Relaxed surfaces of ZnP2 (P21/c)

Miller indices refer to the conventional cell with roughly a = 8.8 Å, b = 7.3 Å, c = 7.5 Å, beta = 102.4°. A slab's termination, or an adsorbate's site, needn't be the most stable one. Unless it was free, the lattice is the bulk crystal's, which may come from another functional.

A (100) slab (16 P and 8 Zn atoms), relaxed in r2SCAN:
24
Lattice="7.2645 0 0 0 7.5331 0 0 0 20.6944" pbc="T T F"
P 3.22 0.988 6.961
P 0.412 4.755 6.961
Zn 0.894 0.95 7.346
Zn 2.739 4.717 7.346
P 0.076 2.969 8.23
P 3.556 6.735 8.23
P 3.488 2.71 8.332
P 0.144 6.476 8.332
Zn 5.466 2.854 9.635
Zn 5.431 6.621 9.635
P 1.731 2.798 9.684
P 1.902 6.564 9.684
P 5.534 0.964 11.01
P 5.363 4.73 11.01
Zn 1.799 0.907 11.059
Zn 1.834 4.674 11.059
P 3.776 1.052 12.362
P 7.121 4.818 12.362
P 7.188 0.793 12.465
P 3.708 4.559 12.465
Zn 6.371 2.811 13.349
Zn 4.526 6.578 13.349
P 4.045 2.773 13.734
P 6.852 6.54 13.734

A (100) slab with CO added as an adsorbate (1 C, 1 O, 16 P and 8 Zn atoms), relaxed in r2SCAN with the first 12 atoms held:
26
Lattice="7.2645 0 0 0 7.5331 0 0 0 20.6944" pbc="T T F"
P 3.22 0.988 5.711
P 0.412 4.755 5.711
Zn 0.894 0.95 6.096
Zn 2.739 4.717 6.096
P 0.076 2.969 6.98
P 3.556 6.735 6.98
P 3.488 2.71 7.082
P 0.144 6.476 7.082
P 1.731 2.798 8.434
Zn 5.466 2.854 8.385
P 1.902 6.564 8.434
Zn 5.431 6.621 8.385
P 5.521 0.967 9.749
Zn 1.793 0.911 9.813
Zn 1.828 4.673 9.814
P 5.367 4.727 9.756
P 3.783 1.06 11.108
P 7.11 4.804 11.115
P 7.165 0.834 11.201
P 3.722 4.564 11.207
Zn 4.528 6.585 12.087
Zn 6.476 2.832 12.308
P 4.091 2.783 12.464
P 6.853 6.558 12.461
C 0.068 2.88 14.168
O 0.521 2.877 15.2

A (100) slab with CO added as an adsorbate (1 C, 1 O, 16 P and 8 Zn atoms), relaxed in HSE06+D4 with the first 12 atoms held:
26
Lattice="7.2645 0 0 0 7.5331 0 0 0 20.6944" pbc="T T F"
P 3.22 0.988 5.711
P 0.412 4.755 5.711
Zn 0.894 0.95 6.096
Zn 2.739 4.717 6.096
P 0.076 2.969 6.98
P 3.556 6.735 6.98
P 3.488 2.71 7.082
P 0.144 6.476 7.082
P 1.731 2.798 8.434
Zn 5.466 2.854 8.385
P 1.902 6.564 8.434
Zn 5.431 6.621 8.385
P 5.527 0.966 9.745
Zn 1.792 0.909 9.803
Zn 1.825 4.673 9.804
P 5.36 4.729 9.752
P 3.793 1.068 11.082
P 7.097 4.818 11.087
P 7.161 0.818 11.185
P 3.724 4.547 11.191
Zn 4.506 6.582 12.074
Zn 6.473 2.832 12.258
P 4.093 2.776 12.435
P 6.842 6.553 12.429
C 0.217 2.961 14.119
O 0.797 3.036 15.073
